Relaxed crystal structures

Ca2NiO2(PO4) (Cmc21), relaxed in r2SCAN+U:
{"group": "Cmc2_1", "cell": {"a": 8.946, "b": 10.094, "c": 5.335}, "sites": [["Ca", "8b", 0.3024, 0.1185, 0.745], ["Ni", "4a", 0, 0.0313, 0.3047], ["P", "4a", 0, 0.3214, 0.6857], ["O", "8b", 0.14, 0.0186, 0.0451], ["O", "4a", 0, 0.2393, 0.4355], ["O", "4a", 0, 0.4663, 0.5865], ["O", "8b", 0.1425, 0.2954, 0.8359]]}

Ca2NiO2(AsO4) (Cmc21), relaxed in r2SCAN+U:
{"group": "Cmc2_1", "cell": {"a": 9.079, "b": 10.246, "c": 5.412}, "sites": [["Ca", "8b", 0.3013, 0.1148, 0.745], ["Ni", "4a", 0, 0.0322, 0.2992], ["As", "4a", 0, 0.3197, 0.6888], ["O", "8b", 0.1375, 0.0149, 0.0412], ["O", "4a", 0, 0.2375, 0.4115], ["O", "4a", 0, 0.4749, 0.5734], ["O", "8b", 0.1555, 0.2939, 0.8473]]}

CaNiO2Cl (Cmcm), relaxed in r2SCAN+U:
{"group": "Cmcm", "cell": {"a": 5.453, "b": 11.053, "c": 5.302}, "sites": [["Ca", "4c", 0.5, 0.1155, 0.25], ["Ni", "4c", 0, 0.0039, 0.25], ["Cl", "4c", 0, 0.2355, 0.25], ["O", "8e", 0.2344, 0, 0]]}

CaNi(SeO3)2 (P21/c), relaxed in r2SCAN+U:
{"group": "P2_1/n", "cell": {"a": 5.124, "b": 6.189, "c": 7.942, "beta": 89.83}, "sites": [["Ni", "2b", 0.5, 0, 0], ["Ca", "2c", 0.5, 0, 0.5], ["Se", "4e", 0.9817, 0.027, 0.2441], ["O", "4e", 0.3086, 0.0831, 0.2275], ["O", "4e", 0.8426, 0.1627, 0.0782], ["O", "4e", 0.8865, 0.1907, 0.4091]]}

CaNi(TeO3)2 (C2/c), relaxed in r2SCAN+U:
{"group": "C2/c", "cell": {"a": 7.308, "b": 18.289, "c": 5.153, "beta": 109.28}, "sites": [["Ca", "4e", 0, 0.2182, 0.75], ["Ni", "4e", 0, 0.0436, 0.75], ["Te", "8f", 0.3065, 0.1054, 0.4033], ["O", "8f", 0.1732, 0.034, 0.1484], ["O", "8f", 0.1468, 0.1231, 0.6126], ["O", "8f", 0.2601, 0.1912, 0.1968]]}

CaNi(SeO3)2 (P21/c), relaxed in r2SCAN+U:
{"group": "P2_1/c", "cell": {"a": 8.14, "b": 5.028, "c": 6.183, "beta": 90.18}, "sites": [["Ni", "2c", 0, 0.5, 0], ["Ca", "2d", 0.5, 0.5, 0], ["Se", "4e", 0.2245, 0.9843, 0.0238], ["O", "4e", 0.2247, 0.3214, 0.0698], ["O", "4e", 0.069, 0.8583, 0.1834], ["O", "4e", 0.3946, 0.8902, 0.1686]]}

CaNi(SeO3)2 (P21/m), relaxed in r2SCAN+U:
{"group": "P2_1/m", "cell": {"a": 6.181, "b": 8.035, "c": 5.124, "beta": 90.86}, "sites": [["Ni", "2c", 0, 0, 0.5], ["Ca", "2b", 0.5, 0, 0], ["Se", "2e", 0.0126, 0.25, -0.0256], ["Se", "2e", 0.5484, 0.25, 0.5205], ["O", "2e", 0.085, 0.25, 0.2999], ["O", "2e", 0.5767, 0.25, 0.1927], ["O", "4f", 0.1576, 0.0868, 0.8428], ["O", "4f", 0.7011, 0.0816, 0.6165]]}
